Relaxed surfaces of GaNaLi2 (Fm-3m)

Miller indices refer to the conventional cell with roughly a = 6.7 Å. A slab's termination, or an adsorbate's site, needn't be the most stable one. Unless it was free, the lattice is the bulk crystal's, which may come from another functional.

A (111) slab (8 Ga, 16 Li and 8 Na atoms), relaxed in r2SCAN:
32
Lattice="4.7588 0 0 0 8.2426 0 0 0 30.3623" pbc="T T F"
Na 0 2.821 7.402
Li 0 5.901 8.345
Li 2.379 1.033 8.543
Ga 2.379 4.044 9.318
Ga 0 0.095 9.618
Li 2.379 6.825 10.107
Li 0 2.777 10.286
Na 0 5.517 11.282
Na 2.379 1.357 11.381
Li 2.379 4.141 12.229
Li 0 8.224 12.388
Ga 0 2.75 13.215
Ga 2.379 6.864 13.216
Li 2.379 1.368 14.246
Li 0 5.505 14.191
Na 2.379 4.118 15.12
Na 0 0.003 15.242
Li 0 2.754 16.117
Li 2.379 6.859 16.172
Ga 2.379 1.371 17.147
Ga 0 5.5 17.147
Li 2.379 4.14 17.975
Li 0 8.223 18.134
Na 0 2.765 18.982
Na 2.379 6.847 19.08
Li 2.379 1.344 20.076
Li 0 5.539 20.255
Ga 2.379 4.026 20.744
Ga 0 0.077 21.044
Li 0 3.088 21.819
Li 2.379 6.463 22.018
Na 2.379 1.301 22.961

A (111) slab (4 Ga, 8 Li and 4 Na atoms), relaxed in r2SCAN with the first 6 atoms held:
16
Lattice="4.7588 0 0 -2.3794 4.1213 0 0 0 29.3909" pbc="T T F"
Li 0 0 12.267
Ga 0 2.748 13.238
Li 2.379 1.374 14.21
Na 0 0 15.181
Li 0 2.748 16.153
Ga 2.379 1.374 17.124
Na 0 2.748 7.203
Li 2.379 1.374 8.633
Ga 0 0 9.297
Li 0 2.748 10.196
Na 2.379 1.374 11.383
Li 0 0 18.002
Na 0 2.748 19.037
Li 2.379 1.374 20.315
Ga 0 0 20.799
Li 0 2.748 21.971

A (110) slab (7 Ga, 14 Li and 7 Na atoms), relaxed in r2SCAN:
28
Lattice="4.7588 0 0 0 6.73 0 0 0 29.0965" pbc="T T F"
Na 0 3.365 7.133
Li 2.379 1.441 7.556
Li 2.379 5.289 7.556
Ga 0 0 7.736
Li 0 1.803 9.747
Ga 2.379 3.365 9.662
Li 0 4.927 9.747
Na 2.379 0 9.991
Ga 0 0 12.135
Li 2.379 1.748 12.21
Na 0 3.365 12.179
Li 2.379 4.982 12.21
Na 2.379 0 14.548
Li 0 1.711 14.548
Ga 2.379 3.365 14.548
Li 0 5.019 14.548
Li 2.379 1.748 16.887
Na 0 3.365 16.918
Li 2.379 4.982 16.887
Ga 0 0 16.962
Na 2.379 0 19.105
Li 0 1.803 19.35
Li 0 4.927 19.35
Ga 2.379 3.365 19.435
Ga 0 0 21.36
Li 2.379 1.441 21.541
Li 2.379 5.289 21.541
Na 0 3.365 21.963

A (331) slab (7 Ga, 14 Li and 7 Na atoms), relaxed in r2SCAN with the first 10 atoms held:
28
Lattice="4.7588 0 0 2.3794 10.3717 0 0 0 25.2418" pbc="T T F"
Li 2.379 9.28 10.884
Ga 4.759 7.642 11.27
Li 2.379 6.005 11.656
Na 4.759 4.367 12.042
Li 2.379 2.729 12.428
Ga 4.759 1.092 12.814
Li 4.759 9.826 13.2
Na 2.379 8.188 13.586
Li 4.759 6.551 13.972
Ga 2.379 4.913 14.358
Na 4.765 3.542 7.283
Li 2.386 1.508 7.926
Ga 4.766 0.129 8.451
Na 2.384 7.046 8.637
Li 4.764 9.022 8.672
Ga 2.384 3.887 9.619
Li 4.763 5.446 9.584
Li 4.761 2.365 9.992
Na 2.38 0.644 10.64
Li 4.757 3.41 14.681
Na 2.376 1.557 14.989
Li 2.375 10.213 15.648
Ga 4.752 8.71 15.707
Li 2.373 7.444 16.344
Na 4.753 5.521 16.83
Li 2.372 3.501 16.997
Ga 4.75 2.113 17.05
Li 2.372 0.348 17.693

A (100) slab (5 Ga, 10 Li and 5 Na atoms), relaxed in r2SCAN with the first 8 atoms held:
20
Lattice="4.7588 0 0 0 4.7588 0 0 0 29.9625" pbc="T T F"
Li 2.379 0 12.458
Li 0 2.379 12.458
Ga 0 0 14.14
Na 2.379 2.379 14.14
Li 2.379 0 15.823
Li 0 2.379 15.823
Na 0 0 17.505
Ga 2.379 2.379 17.505
Na 2.379 2.379 6.95
Ga 0 0 7.74
Li 2.379 0 9.05
Li 0 2.379 9.05
Ga 2.379 2.379 10.687
Na 0 0 10.838
Li 2.379 0 19.177
Li 0 2.379 19.177
Na 2.379 2.379 20.745
Ga 0 0 21.013
Li 2.379 0 22.574
Li 0 2.379 22.574
